Relaxed surfaces of W3Ni3C (Fd-3m)

Miller indices refer to the conventional cell with roughly a = 11.1 Å. A slab's termination, or an adsorbate's site, needn't be the most stable one. Unless it was free, the lattice is the bulk crystal's, which may come from another functional.

A (111) slab (8 C, 24 Ni and 24 W atoms), relaxed in RPBE with the first 21 atoms held:
56
Lattice="7.8772 0 0 -3.9386 6.8218 0 0 0 26.2566" pbc="T T F"
W 4.287 0.201 11.417
W 7.528 0.201 11.417
W 5.908 3.008 11.417
C 0 2.274 11.936
C 3.939 2.274 11.936
Ni -1.969 5.685 11.936
C 1.969 5.685 11.936
W 1.969 1.54 12.455
W 0.349 4.346 12.455
W 3.59 4.346 12.455
Ni -1.969 4.14 13.802
Ni -3.307 6.457 13.802
Ni -0.632 6.457 13.802
W -0.349 2.073 14.063
W 4.287 2.073 14.063
W 1.969 6.088 14.063
Ni 1.969 3.411 14.318
Ni 1.969 1.137 15.152
C 5.908 1.137 15.152
Ni 0 4.548 15.152
Ni 3.939 4.548 15.152
Ni -0.59 1.933 7.436
Ni 4.529 1.933 7.436
Ni 1.969 6.367 7.436
W 1.969 1.484 7.801
W 0.3 4.375 7.801
W 3.638 4.375 7.801
Ni -1.969 5.685 7.902
C 1.969 3.411 8.582
Ni 3.944 0.003 8.694
Ni 7.872 0.003 8.694
Ni 5.908 3.404 8.694
Ni 5.908 1.137 9.512
W 0.423 2.518 9.834
W 3.516 2.518 9.834
W 1.969 5.197 9.834
Ni 1.969 0.385 10.071
Ni -0.651 4.924 10.071
Ni 4.59 4.924 10.071
Ni -1.969 5.685 15.976
W 4.37 0.249 16.295
W 7.445 0.249 16.295
W 5.908 2.912 16.295
Ni 0.698 2.677 16.515
Ni 3.241 2.677 16.515
Ni 1.969 4.879 16.515
W 1.969 0.625 17.865
W -0.444 4.804 17.865
W 4.382 4.804 17.865
W -0.568 1.946 18.51
W 4.507 1.946 18.51
Ni 1.969 3.411 18.508
W 1.969 6.341 18.51
C -1.969 3.535 18.588
C -3.831 6.76 18.588
C -0.108 6.76 18.588

A (111) slab with C added as an adsorbate (9 C, 24 Ni and 24 W atoms), relaxed in RPBE with the first 38 atoms held:
57
Lattice="7.8772 0 0 -3.9386 6.8218 0 0 0 26.2566" pbc="T T F"
C -1.969 3.535 6.418
C -3.831 6.76 6.418
C -0.108 6.76 6.418
W -0.568 1.946 6.497
W 4.507 1.946 6.497
Ni 1.969 3.411 6.498
W 1.969 6.341 6.497
W 1.969 0.625 7.142
W -0.444 4.804 7.142
W 4.382 4.804 7.142
Ni 0.698 2.677 8.492
Ni 3.241 2.677 8.492
Ni 1.969 4.879 8.492
W 4.37 0.249 8.712
W 7.445 0.249 8.712
W 5.908 2.912 8.712
Ni -1.969 5.685 9.031
Ni 1.969 1.137 9.855
C 5.908 1.137 9.855
Ni 0 4.548 9.855
Ni 3.939 4.548 9.855
Ni 1.969 3.411 10.689
W -0.349 2.073 10.944
W 4.287 2.073 10.944
W 1.969 6.088 10.944
Ni -1.969 4.14 11.205
Ni -3.307 6.457 11.205
Ni -0.632 6.457 11.205
W 1.969 1.54 12.552
W 0.349 4.346 12.552
W 3.59 4.346 12.552
C 0 2.274 13.071
C 3.939 2.274 13.071
Ni -1.969 5.685 13.071
C 1.969 5.685 13.071
W 4.287 0.201 13.59
W 7.528 0.201 13.59
W 5.908 3.008 13.59
Ni 4.595 4.927 14.934
Ni 1.976 0.397 14.957
Ni -0.637 4.923 14.957
W 0.391 2.5 15.151
W 3.592 2.474 15.182
W 1.969 5.284 15.182
Ni 5.912 1.139 15.478
Ni 3.963 0.014 16.308
Ni 7.873 0.006 16.312
C 1.992 3.424 16.261
Ni 5.91 3.404 16.312
Ni -1.949 5.697 17.075
W 3.629 4.369 17.175
W 1.876 1.664 17.361
W 0.41 4.203 17.361
Ni 4.486 1.936 17.603
Ni 1.951 6.328 17.603
Ni -0.85 1.783 17.686
C 0.581 2.61 18.554

A (111) slab with C added as an adsorbate (9 C, 24 Ni and 24 W atoms), relaxed in RPBE with the first 38 atoms held:
57
Lattice="7.8772 0 0 -3.9386 6.8218 0 0 0 26.2566" pbc="T T F"
C -1.969 3.535 6.418
C -3.831 6.76 6.418
C -0.108 6.76 6.418
W -0.568 1.946 6.497
W 4.507 1.946 6.497
Ni 1.969 3.411 6.498
W 1.969 6.341 6.497
W 1.969 0.625 7.142
W -0.444 4.804 7.142
W 4.382 4.804 7.142
Ni 0.698 2.677 8.492
Ni 3.241 2.677 8.492
Ni 1.969 4.879 8.492
W 4.37 0.249 8.712
W 7.445 0.249 8.712
W 5.908 2.912 8.712
Ni -1.969 5.685 9.031
Ni 1.969 1.137 9.855
C 5.908 1.137 9.855
Ni 0 4.548 9.855
Ni 3.939 4.548 9.855
Ni 1.969 3.411 10.689
W -0.349 2.073 10.944
W 4.287 2.073 10.944
W 1.969 6.088 10.944
Ni -1.969 4.14 11.205
Ni -3.307 6.457 11.205
Ni -0.632 6.457 11.205
W 1.969 1.54 12.552
W 0.349 4.346 12.552
W 3.59 4.346 12.552
C 0 2.274 13.071
C 3.939 2.274 13.071
Ni -1.969 5.685 13.071
C 1.969 5.685 13.071
W 4.287 0.201 13.59
W 7.528 0.201 13.59
W 5.908 3.008 13.59
Ni 2.04 0.389 14.932
Ni 4.622 4.86 14.932
Ni -0.644 4.92 14.963
W 0.442 2.505 15.204
W 3.514 2.519 15.174
W 1.99 5.187 15.204
Ni 5.837 1.178 15.467
Ni 7.827 0.029 16.056
Ni -1.923 3.397 16.402
Ni 0.035 6.789 16.402
C 2.024 3.379 16.491
W 0.341 4.351 17.222
Ni -1.974 5.688 17.193
W 1.877 1.39 17.295
W 3.673 4.501 17.295
Ni -0.587 1.81 17.646
Ni 4.454 1.976 17.588
Ni 2.078 6.425 17.646
C -3.6 6.626 17.903

A (111) slab with O added as an adsorbate (8 C, 24 Ni, 1 O and 24 W atoms), relaxed in RPBE with the first 38 atoms held:
57
Lattice="7.8772 0 0 -3.9386 6.8218 0 0 0 26.2566" pbc="T T F"
C -1.969 3.535 6.418
C -3.831 6.76 6.418
C -0.108 6.76 6.418
W -0.568 1.946 6.497
W 4.507 1.946 6.497
Ni 1.969 3.411 6.498
W 1.969 6.341 6.497
W 1.969 0.625 7.142
W -0.444 4.804 7.142
W 4.382 4.804 7.142
Ni 0.698 2.677 8.492
Ni 3.241 2.677 8.492
Ni 1.969 4.879 8.492
W 4.37 0.249 8.712
W 7.445 0.249 8.712
W 5.908 2.912 8.712
Ni -1.969 5.685 9.031
Ni 1.969 1.137 9.855
C 5.908 1.137 9.855
Ni 0 4.548 9.855
Ni 3.939 4.548 9.855
Ni 1.969 3.411 10.689
W -0.349 2.073 10.944
W 4.287 2.073 10.944
W 1.969 6.088 10.944
Ni -1.969 4.14 11.205
Ni -3.307 6.457 11.205
Ni -0.632 6.457 11.205
W 1.969 1.54 12.552
W 0.349 4.346 12.552
W 3.59 4.346 12.552
C 0 2.274 13.071
C 3.939 2.274 13.071
Ni -1.969 5.685 13.071
C 1.969 5.685 13.071
W 4.287 0.201 13.59
W 7.528 0.201 13.59
W 5.908 3.008 13.59
Ni 1.968 0.394 14.945
Ni -0.644 4.918 14.945
Ni 4.588 4.923 14.928
W 0.432 2.523 15.139
W 3.553 2.476 15.183
W 1.952 5.25 15.183
Ni 5.926 1.148 15.494
Ni 3.962 0.013 16.297
Ni -1.971 3.42 16.323
C 2.017 3.439 16.332
Ni -3.931 6.816 16.323
Ni -1.916 5.716 17.103
W 3.667 4.391 17.174
W 1.862 1.6 17.314
W 0.348 4.223 17.314
Ni -0.798 1.813 17.644
Ni 4.477 1.934 17.577
Ni 1.944 6.321 17.577
O 0.71 2.684 18.59

A (111) slab with O added as an adsorbate (8 C, 24 Ni, 1 O and 24 W atoms), relaxed in RPBE with the first 38 atoms held:
57
Lattice="7.8772 0 0 -3.9386 6.8218 0 0 0 26.2566" pbc="T T F"
C -1.969 3.535 6.418
C -3.831 6.76 6.418
C -0.108 6.76 6.418
W -0.568 1.946 6.497
W 4.507 1.946 6.497
Ni 1.969 3.411 6.498
W 1.969 6.341 6.497
W 1.969 0.625 7.142
W -0.444 4.804 7.142
W 4.382 4.804 7.142
Ni 0.698 2.677 8.492
Ni 3.241 2.677 8.492
Ni 1.969 4.879 8.492
W 4.37 0.249 8.712
W 7.445 0.249 8.712
W 5.908 2.912 8.712
Ni -1.969 5.685 9.031
Ni 1.969 1.137 9.855
C 5.908 1.137 9.855
Ni 0 4.548 9.855
Ni 3.939 4.548 9.855
Ni 1.969 3.411 10.689
W -0.349 2.073 10.944
W 4.287 2.073 10.944
W 1.969 6.088 10.944
Ni -1.969 4.14 11.205
Ni -3.307 6.457 11.205
Ni -0.632 6.457 11.205
W 1.969 1.54 12.552
W 0.349 4.346 12.552
W 3.59 4.346 12.552
C 0 2.274 13.071
C 3.939 2.274 13.071
Ni -1.969 5.685 13.071
C 1.969 5.685 13.071
W 4.287 0.201 13.59
W 7.528 0.201 13.59
W 5.908 3.008 13.59
Ni 1.98 0.391 14.937
Ni -0.654 4.92 14.92
Ni 4.599 4.927 14.939
W 3.512 2.533 15.145
W 0.443 2.506 15.172
W 1.974 5.186 15.179
Ni 5.893 1.14 15.489
Ni 3.951 0.002 16.309
Ni 7.847 0.033 16.263
Ni -1.957 3.389 16.319
C 1.955 3.344 16.474
Ni -1.989 5.698 17.037
W 3.643 4.336 17.175
W 0.268 4.401 17.154
W 1.925 1.444 17.428
Ni 4.506 1.922 17.551
Ni 1.967 6.333 17.56
Ni -0.634 1.975 17.708
O 0.928 1.633 18.923

A (111) slab (8 C, 24 Ni and 24 W atoms), relaxed in r2SCAN with the first 28 atoms held:
56
Lattice="7.7842 0 0 -3.8921 6.7413 0 0 0 26.1404" pbc="T T F"
Ni -0.61 1.895 6.216
Ni 4.502 1.895 6.216
Ni 1.946 6.322 6.216
W 1.946 1.444 6.541
W 0.278 4.334 6.541
W 3.615 4.334 6.541
Ni -1.946 5.618 6.713
C 1.946 3.371 7.277
Ni 3.903 0.006 7.434
Ni 7.773 0.006 7.434
Ni 5.838 3.358 7.434
Ni 5.838 1.124 8.246
W 0.404 2.481 8.531
W 3.488 2.481 8.531
W 1.946 5.151 8.531
Ni 1.946 0.376 8.781
Ni -0.647 4.868 8.781
Ni 4.539 4.868 8.781
W 4.208 0.183 10.092
W 7.468 0.183 10.092
W 5.838 3.005 10.092
C 0 2.247 10.628
C 3.892 2.247 10.628
Ni -1.946 5.618 10.628
C 1.946 5.618 10.628
W 1.946 1.489 11.165
W 0.316 4.312 11.165
W 3.576 4.312 11.165
Ni -1.946 4.098 12.473
Ni -3.262 6.377 12.473
Ni -0.63 6.377 12.473
W -0.306 2.07 12.735
W 4.198 2.07 12.735
W 1.946 5.971 12.735
Ni 1.946 3.371 13.005
C 5.838 1.124 13.74
Ni 1.946 1.101 13.838
Ni -0.02 4.506 13.838
Ni 3.912 4.506 13.838
Ni -1.946 5.618 14.644
W 4.305 0.239 14.905
W 7.371 0.239 14.905
W 5.838 2.893 14.905
Ni 0.693 2.647 15.14
Ni 3.199 2.647 15.14
Ni 1.946 4.818 15.14
W 1.946 0.672 16.47
W -0.391 4.72 16.47
W 4.284 4.72 16.47
W -0.559 1.924 17.111
W 4.452 1.924 17.111
Ni 1.946 3.371 17.089
W 1.946 6.264 17.111
C -1.946 3.505 17.189
C -3.775 6.674 17.189
C -0.117 6.674 17.189

A (111) slab (8 C, 24 Ni and 24 W atoms), relaxed in r2SCAN with the first 28 atoms held:
56
Lattice="7.7842 0 0 -3.8921 6.7413 0 0 0 26.1404" pbc="T T F"
C -1.946 3.506 6.444
C -3.775 6.674 6.444
C -0.117 6.674 6.444
W -0.557 1.926 6.522
W 4.449 1.926 6.522
W 1.946 6.261 6.522
Ni 1.946 3.371 6.551
W 1.946 0.677 7.168
W -0.386 4.717 7.168
W 4.278 4.717 7.168
Ni 0.691 2.646 8.498
Ni 3.201 2.646 8.498
Ni 1.946 4.82 8.498
W 4.289 0.229 8.728
W 7.387 0.229 8.728
W 5.838 2.913 8.728
Ni -1.946 5.618 9.008
Ni 1.946 1.124 9.834
C 5.838 1.124 9.834
Ni 0 4.494 9.834
Ni 3.892 4.494 9.834
Ni 1.946 3.371 10.648
W -0.316 2.064 10.887
W 4.208 2.064 10.887
W 1.946 5.983 10.887
Ni -1.946 4.101 11.165
Ni -3.259 6.376 11.165
Ni -0.633 6.376 11.165
W 1.946 1.494 12.504
W 0.321 4.309 12.504
W 3.571 4.309 12.504
C -0.001 2.247 12.981
C 3.893 2.247 12.981
Ni -1.946 5.618 12.979
C 1.946 5.619 12.981
W 4.293 0.231 13.531
W 7.383 0.231 13.531
W 5.838 2.908 13.531
Ni 1.946 0.364 14.836
Ni -0.658 4.874 14.836
Ni 4.55 4.874 14.836
W 0.449 2.506 15.072
W 3.443 2.506 15.072
W 1.946 5.1 15.072
Ni 5.838 1.124 15.439
Ni 3.9 0.004 16.187
Ni 7.776 0.004 16.187
Ni 5.838 3.362 16.187
C 1.946 3.371 16.394
Ni -1.946 5.618 16.91
W 1.946 1.431 17.082
W 0.266 4.34 17.082
W 3.626 4.34 17.082
Ni -0.592 1.905 17.401
Ni 4.484 1.905 17.401
Ni 1.946 6.302 17.401

A (111) slab with N added as an adsorbate (8 C, 1 N, 24 Ni and 24 W atoms), relaxed in r2SCAN with the first 28 atoms held:
57
Lattice="7.7842 0 0 -3.8921 6.7413 0 0 0 26.1404" pbc="T T F"
C -1.946 3.506 6.444
C -3.775 6.674 6.444
C -0.117 6.674 6.444
W -0.557 1.926 6.522
W 4.449 1.926 6.522
W 1.946 6.261 6.522
Ni 1.946 3.371 6.551
W 1.946 0.677 7.168
W -0.386 4.717 7.168
W 4.278 4.717 7.168
Ni 0.691 2.646 8.498
Ni 3.201 2.646 8.498
Ni 1.946 4.82 8.498
W 4.289 0.229 8.728
W 7.387 0.229 8.728
W 5.838 2.913 8.728
Ni -1.946 5.618 9.008
Ni 1.946 1.124 9.834
C 5.838 1.124 9.834
Ni 0 4.494 9.834
Ni 3.892 4.494 9.834
Ni 1.946 3.371 10.648
W -0.316 2.064 10.887
W 4.208 2.064 10.887
W 1.946 5.983 10.887
Ni -1.946 4.101 11.165
Ni -3.259 6.376 11.165
Ni -0.633 6.376 11.165
W 1.946 1.492 12.481
W 0.326 4.301 12.502
W 3.567 4.301 12.502
C -0.009 2.238 12.985
C 3.901 2.238 12.985
Ni -1.946 5.614 12.992
C 1.946 5.643 12.971
W 4.233 0.204 13.54
W 7.444 0.204 13.54
W 5.838 2.972 13.532
Ni 1.946 0.368 14.841
Ni -0.647 4.865 14.864
Ni 4.539 4.865 14.864
W 1.946 5.136 15.032
W 0.348 2.465 15.09
W 3.544 2.465 15.089
Ni 5.838 1.112 15.399
Ni 3.894 0.001 16.203
Ni 7.782 0.001 16.203
C 1.946 3.324 16.205
Ni 5.838 3.342 16.188
Ni -1.946 5.577 16.915
W 1.946 1.425 17.051
W 0.485 4.367 17.229
W 3.406 4.367 17.229
Ni -0.568 1.957 17.431
Ni 4.46 1.957 17.431
Ni 1.946 6.605 17.527
N 1.946 4.949 18.377

A (111) slab with N added as an adsorbate (8 C, 1 N, 24 Ni and 24 W atoms), relaxed in r2SCAN with the first 28 atoms held:
57
Lattice="7.7842 0 0 -3.8921 6.7413 0 0 0 26.1404" pbc="T T F"
C -1.946 3.506 6.444
C -3.775 6.674 6.444
C -0.117 6.674 6.444
W -0.557 1.926 6.522
W 4.449 1.926 6.522
W 1.946 6.261 6.522
Ni 1.946 3.371 6.551
W 1.946 0.677 7.168
W -0.386 4.717 7.168
W 4.278 4.717 7.168
Ni 0.691 2.646 8.498
Ni 3.201 2.646 8.498
Ni 1.946 4.82 8.498
W 4.289 0.229 8.728
W 7.387 0.229 8.728
W 5.838 2.913 8.728
Ni -1.946 5.618 9.008
Ni 1.946 1.124 9.834
C 5.838 1.124 9.834
Ni 0 4.494 9.834
Ni 3.892 4.494 9.834
Ni 1.946 3.371 10.648
W -0.316 2.064 10.887
W 4.208 2.064 10.887
W 1.946 5.983 10.887
Ni -1.946 4.101 11.165
Ni -3.259 6.376 11.165
Ni -0.633 6.376 11.165
W 1.946 1.486 12.477
W 0.313 4.313 12.477
W 3.579 4.313 12.477
C 0.004 2.25 12.999
C 3.888 2.25 12.999
Ni -1.946 5.618 13.015
C 1.946 5.613 12.999
W 4.219 0.189 13.524
W 7.457 0.189 13.524
W 5.838 2.994 13.524
Ni 1.946 0.39 14.874
Ni -0.635 4.861 14.874
Ni 4.527 4.861 14.874
W 0.274 2.405 15.125
W 3.618 2.405 15.125
W 1.946 5.302 15.125
Ni 5.838 1.124 15.376
C 1.946 3.371 15.86
Ni -1.946 3.385 16.248
Ni -3.88 6.735 16.248
Ni -0.012 6.735 16.248
Ni -1.946 5.618 16.993
W 1.946 1.642 17.154
W 0.449 4.235 17.154
W 3.443 4.235 17.154
Ni -0.689 1.85 17.45
Ni 4.581 1.85 17.45
Ni 1.946 6.414 17.45
N 1.946 3.37 18.227

A (111) slab with O added as an adsorbate (8 C, 24 Ni, 1 O and 24 W atoms), relaxed in r2SCAN with the first 28 atoms held:
57
Lattice="7.7842 0 0 -3.8921 6.7413 0 0 0 26.1404" pbc="T T F"
C -1.946 3.506 6.444
C -3.775 6.674 6.444
C -0.117 6.674 6.444
W -0.557 1.926 6.522
W 4.449 1.926 6.522
W 1.946 6.261 6.522
Ni 1.946 3.371 6.551
W 1.946 0.677 7.168
W -0.386 4.717 7.168
W 4.278 4.717 7.168
Ni 0.691 2.646 8.498
Ni 3.201 2.646 8.498
Ni 1.946 4.82 8.498
W 4.289 0.229 8.728
W 7.387 0.229 8.728
W 5.838 2.913 8.728
Ni -1.946 5.618 9.008
Ni 1.946 1.124 9.834
C 5.838 1.124 9.834
Ni 0 4.494 9.834
Ni 3.892 4.494 9.834
Ni 1.946 3.371 10.648
W -0.316 2.064 10.887
W 4.208 2.064 10.887
W 1.946 5.983 10.887
Ni -1.946 4.101 11.165
Ni -3.259 6.376 11.165
Ni -0.633 6.376 11.165
W 1.95 1.502 12.503
W 0.33 4.308 12.503
W 3.572 4.309 12.485
C -0.018 2.236 12.972
C 3.904 2.246 12.987
Ni -1.944 5.619 12.988
C 1.951 5.628 12.987
W 4.245 0.204 13.533
W 7.433 0.198 13.539
W 5.835 2.968 13.539
Ni 4.544 4.87 14.84
Ni 1.945 0.377 14.857
Ni -0.647 4.866 14.857
W 0.43 2.495 15.036
W 3.508 2.447 15.091
W 1.927 5.186 15.091
Ni 5.856 1.134 15.411
Ni 3.916 0.014 16.186
Ni -1.951 3.378 16.207
C 1.993 3.398 16.247
Ni -3.888 6.734 16.207
Ni -1.896 5.647 16.926
W 3.639 4.348 17.057
W 1.838 1.555 17.186
W 0.32 4.185 17.186
Ni 4.436 1.902 17.42
Ni 1.919 6.261 17.42
Ni -0.804 1.783 17.487
O 0.653 2.624 18.419

A (111) slab with O added as an adsorbate (8 C, 24 Ni, 1 O and 24 W atoms), relaxed in r2SCAN with the first 28 atoms held:
57
Lattice="7.7842 0 0 -3.8921 6.7413 0 0 0 26.1404" pbc="T T F"
C -1.946 3.506 6.444
C -3.775 6.674 6.444
C -0.117 6.674 6.444
W -0.557 1.926 6.522
W 4.449 1.926 6.522
W 1.946 6.261 6.522
Ni 1.946 3.371 6.551
W 1.946 0.677 7.168
W -0.386 4.717 7.168
W 4.278 4.717 7.168
Ni 0.691 2.646 8.498
Ni 3.201 2.646 8.498
Ni 1.946 4.82 8.498
W 4.289 0.229 8.728
W 7.387 0.229 8.728
W 5.838 2.913 8.728
Ni -1.946 5.618 9.008
Ni 1.946 1.124 9.834
C 5.838 1.124 9.834
Ni 0 4.494 9.834
Ni 3.892 4.494 9.834
Ni 1.946 3.371 10.648
W -0.316 2.064 10.887
W 4.208 2.064 10.887
W 1.946 5.983 10.887
Ni -1.946 4.101 11.165
Ni -3.259 6.376 11.165
Ni -0.633 6.376 11.165
W 1.939 1.492 12.5
W 0.321 4.306 12.497
W 3.569 4.311 12.511
C 3.894 2.248 12.972
C -0.002 2.253 12.99
Ni -1.952 5.619 12.975
C 1.941 5.621 12.988
W 4.279 0.228 13.531
W 7.385 0.232 13.528
W 5.839 2.912 13.544
Ni 1.945 0.355 14.839
Ni -0.656 4.878 14.82
Ni 4.548 4.859 14.843
W 3.436 2.493 15.04
W 0.451 2.503 15.089
W 1.963 5.105 15.079
Ni 5.825 1.133 15.441
Ni 7.743 0.013 16.137
Ni 3.908 0.002 16.197
Ni -1.939 3.36 16.189
C 1.997 3.414 16.413
Ni -1.971 5.627 16.861
W 0.237 4.35 17.037
W 1.982 1.457 17.059
W 3.634 4.39 17.294
Ni -0.568 1.92 17.398
Ni 4.477 1.937 17.392
Ni 1.891 6.332 17.538
O 2.922 5.21 18.725

A (111) slab with O added as an adsorbate (8 C, 24 Ni, 1 O and 24 W atoms), relaxed in r2SCAN with the first 28 atoms held:
57
Lattice="7.7842 0 0 -3.8921 6.7413 0 0 0 26.1404" pbc="T T F"
C -1.946 3.506 6.444
C -3.775 6.674 6.444
C -0.117 6.674 6.444
W -0.557 1.926 6.522
W 4.449 1.926 6.522
W 1.946 6.261 6.522
Ni 1.946 3.371 6.551
W 1.946 0.677 7.168
W -0.386 4.717 7.168
W 4.278 4.717 7.168
Ni 0.691 2.646 8.498
Ni 3.201 2.646 8.498
Ni 1.946 4.82 8.498
W 4.289 0.229 8.728
W 7.387 0.229 8.728
W 5.838 2.913 8.728
Ni -1.946 5.618 9.008
Ni 1.946 1.124 9.834
C 5.838 1.124 9.834
Ni 0 4.494 9.834
Ni 3.892 4.494 9.834
Ni 1.946 3.371 10.648
W -0.316 2.064 10.887
W 4.208 2.064 10.887
W 1.946 5.983 10.887
Ni -1.946 4.101 11.165
Ni -3.259 6.376 11.165
Ni -0.633 6.376 11.165
W 1.946 1.499 12.509
W 0.326 4.314 12.497
W 3.566 4.314 12.497
C -0.003 2.249 12.987
C 3.895 2.249 12.987
Ni -1.946 5.612 12.972
C 1.946 5.622 12.994
W 4.277 0.22 13.533
W 7.399 0.22 13.533
W 5.838 2.94 13.524
Ni 1.946 0.366 14.83
Ni -0.656 4.89 14.831
Ni 4.548 4.89 14.831
W 0.443 2.502 15.074
W 3.449 2.502 15.074
W 1.946 5.089 15.086
Ni 5.838 1.119 15.394
Ni -0.008 0.022 16.195
Ni 3.9 0.022 16.195
Ni -1.946 3.376 16.166
C 1.946 3.278 16.44
Ni -1.946 5.628 16.878
W 0.269 4.325 17.044
W 3.623 4.325 17.044
W 1.946 1.365 17.417
Ni -0.649 1.902 17.371
Ni 4.541 1.902 17.371
Ni 1.946 6.298 17.398
O 1.946 1.419 19.131

A (110) slab (12 C, 36 Ni and 36 W atoms), relaxed in r2SCAN with the first 28 atoms held:
84
Lattice="7.7842 0 0 0 11.0085 0 0 0 25.1031" pbc="T T F"
Ni 0 0 11.262
Ni 3.892 0 11.262
W 5.838 1.823 11.262
Ni 0.633 2.305 11.262
Ni 3.259 2.305 11.262
W 1.946 4.576 11.262
C 0 5.504 11.262
C 3.892 5.504 11.262
W 5.838 6.433 11.262
Ni 4.525 8.704 11.262
Ni 7.151 8.704 11.262
W 1.946 9.185 11.262
Ni 1.946 0.447 12.575
Ni 5.838 10.561 12.575
W 4.208 4.128 12.892
W 7.468 4.128 12.892
W 0.316 6.88 12.892
W 3.576 6.88 12.892
Ni 1.946 2.752 13.208
C 5.838 2.752 13.208
C 1.946 8.256 13.208
Ni 5.838 8.256 13.208
W 4.208 1.376 13.525
W 7.468 1.376 13.525
W 0.316 9.632 13.525
W 3.576 9.632 13.525
Ni 1.946 5.057 13.841
Ni 5.838 5.952 13.841
C 0 0 7.265
C 3.892 0 7.265
Ni 0.589 3.206 7.428
Ni 3.303 3.206 7.428
Ni 4.481 7.803 7.428
Ni 7.195 7.803 7.428
W 1.946 0.651 7.549
Ni 0 5.504 7.451
Ni 3.892 5.504 7.451
W 5.838 10.358 7.549
W 5.838 3.735 7.573
W 1.946 7.274 7.573
Ni 1.946 5.012 8.66
Ni 5.838 5.997 8.66
W 4.265 1.343 8.952
W 7.411 1.343 8.952
W 0.373 9.665 8.952
W 3.519 9.665 8.952
Ni 1.946 2.708 9.276
C 5.838 2.728 9.338
C 1.946 8.28 9.338
Ni 5.838 8.301 9.276
W 4.241 4.117 9.676
W 7.436 4.117 9.676
W 0.348 6.891 9.676
W 3.544 6.891 9.676
Ni 1.946 0.466 9.996
Ni 5.838 10.543 9.996
C 0 0 15.098
C 3.892 0 15.098
W 1.946 0.88 15.232
Ni 0.674 3.193 15.166
Ni 3.218 3.193 15.166
W 5.838 3.65 15.209
Ni 0 5.504 15.157
Ni 3.892 5.504 15.157
W 1.946 7.359 15.209
Ni 4.566 7.816 15.166
Ni 7.11 7.816 15.166
W 5.838 10.129 15.232
W 4.485 1.377 16.578
W 7.191 1.377 16.578
Ni 1.946 5.052 16.593
Ni 5.838 5.957 16.593
W 0.593 9.631 16.578
W 3.299 9.631 16.578
Ni 1.946 2.717 17.153
W 4.183 4.065 17.249
W 7.493 4.065 17.249
W 0.291 6.944 17.249
W 3.601 6.944 17.249
Ni 5.838 8.292 17.153
C 5.838 2.809 17.402
C 1.946 8.199 17.402
Ni 1.946 0.462 17.693
Ni 5.838 10.546 17.693

A (311) slab (16 C, 48 Ni and 48 W atoms), relaxed in r2SCAN with the first 42 atoms held:
112
Lattice="7.7842 0 0 -3.8921 12.9086 0 0 0 27.892" pbc="T T F"
W 5.838 3.917 11.664
Ni 1.946 0.997 11.809
W 0.316 5.581 11.954
W 3.576 5.581 11.954
Ni -0.633 8.024 12.079
Ni 4.525 8.024 12.079
C 0 3.521 12.504
C 3.892 3.521 12.504
W 1.946 7.819 12.514
Ni -1.946 9.975 12.504
C 1.946 9.975 12.504
W 1.946 12.131 12.494
Ni -3.259 11.926 12.929
Ni -0.633 11.926 12.929
W -0.316 1.46 13.054
W 4.208 1.46 13.054
Ni 5.838 6.044 13.199
W 1.946 3.125 13.344
W 0.316 9.674 13.884
W 3.576 9.674 13.884
Ni 1.946 5.662 14.008
Ni 1.946 0.587 14.164
C 5.838 0.587 14.164
Ni 0 7.041 14.164
Ni 3.892 7.041 14.164
Ni -1.946 8.42 14.319
W -0.316 4.408 14.444
W 4.208 4.408 14.444
W -1.946 10.958 14.983
Ni 1.946 8.038 15.128
W 0.316 12.622 15.273
W 3.576 12.622 15.273
Ni 0.633 2.156 15.398
Ni 3.259 2.156 15.398
W 5.838 1.951 15.833
Ni 1.946 4.107 15.823
C 5.838 4.107 15.823
W 5.838 6.264 15.813
C 0 10.562 15.823
C 3.892 10.562 15.823
Ni 0.633 6.058 16.248
Ni 3.259 6.058 16.248
Ni 5.838 4.574 7.551
Ni 0.225 5.711 7.581
Ni 3.667 5.711 7.581
Ni 1.946 11.904 7.576
Ni 1.946 7.252 7.705
C -1.946 12.059 7.926
W 0.11 3.161 8.052
W 3.782 3.161 8.052
Ni -1.946 6.715 8.512
Ni 4.61 0.907 8.698
Ni 7.066 0.907 8.698
W -0.252 11.387 8.674
W 4.145 11.387 8.674
C 1.946 2.87 8.935
W 1.946 9.535 8.863
C -0.124 9.352 9.063
C 4.016 9.352 9.063
W 1.946 0.773 9.165
Ni 5.838 2.93 9.243
W 1.946 4.983 9.265
Ni -0.646 4.912 9.633
Ni 4.539 4.912 9.633
W 0.362 7.394 9.684
W 3.53 7.394 9.684
Ni 1.946 11.968 9.905
W -1.946 8.988 10.023
W 0.422 2.683 10.588
W 3.47 2.683 10.588
Ni -1.946 11.516 10.697
Ni 0.02 0.028 10.82
Ni 3.872 0.028 10.82
Ni -1.946 6.487 10.849
C 1.946 6.452 10.818
Ni 5.838 1.381 11
W 0.346 10.282 11.125
W 3.547 10.282 11.125
W -0.338 8.546 16.429
W 4.231 8.546 16.429
Ni 1.946 0.185 16.514
W 1.946 10.192 16.576
W -0.393 3.837 17.249
W 4.285 3.837 17.249
Ni 1.946 12.693 17.336
C -1.946 7.551 17.445
Ni -0.044 1.188 17.473
Ni 3.937 1.188 17.473
Ni 1.946 2.514 17.519
Ni 1.946 7.647 17.483
W -0.457 11.37 17.761
W 4.349 11.37 17.761
W 1.946 5 18.413
W -0.404 6.627 18.546
W 4.296 6.627 18.546
Ni 5.838 2.133 18.701
W -1.946 9.181 18.705
Ni 0.608 9.066 18.894
Ni 3.284 9.066 18.894
Ni 1.946 11.046 19.037
W 1.946 0.427 19.084
W 5.838 4.493 19.381
C 0.119 4.723 19.361
C 3.774 4.723 19.361
W 0.481 2.66 19.497
W 3.411 2.66 19.497
C -1.946 11.182 19.541
Ni 4.6 0.263 19.587
Ni 7.076 0.263 19.587
Ni 1.946 7.23 19.754
W -0.076 11.031 20.232
W 3.968 11.031 20.232
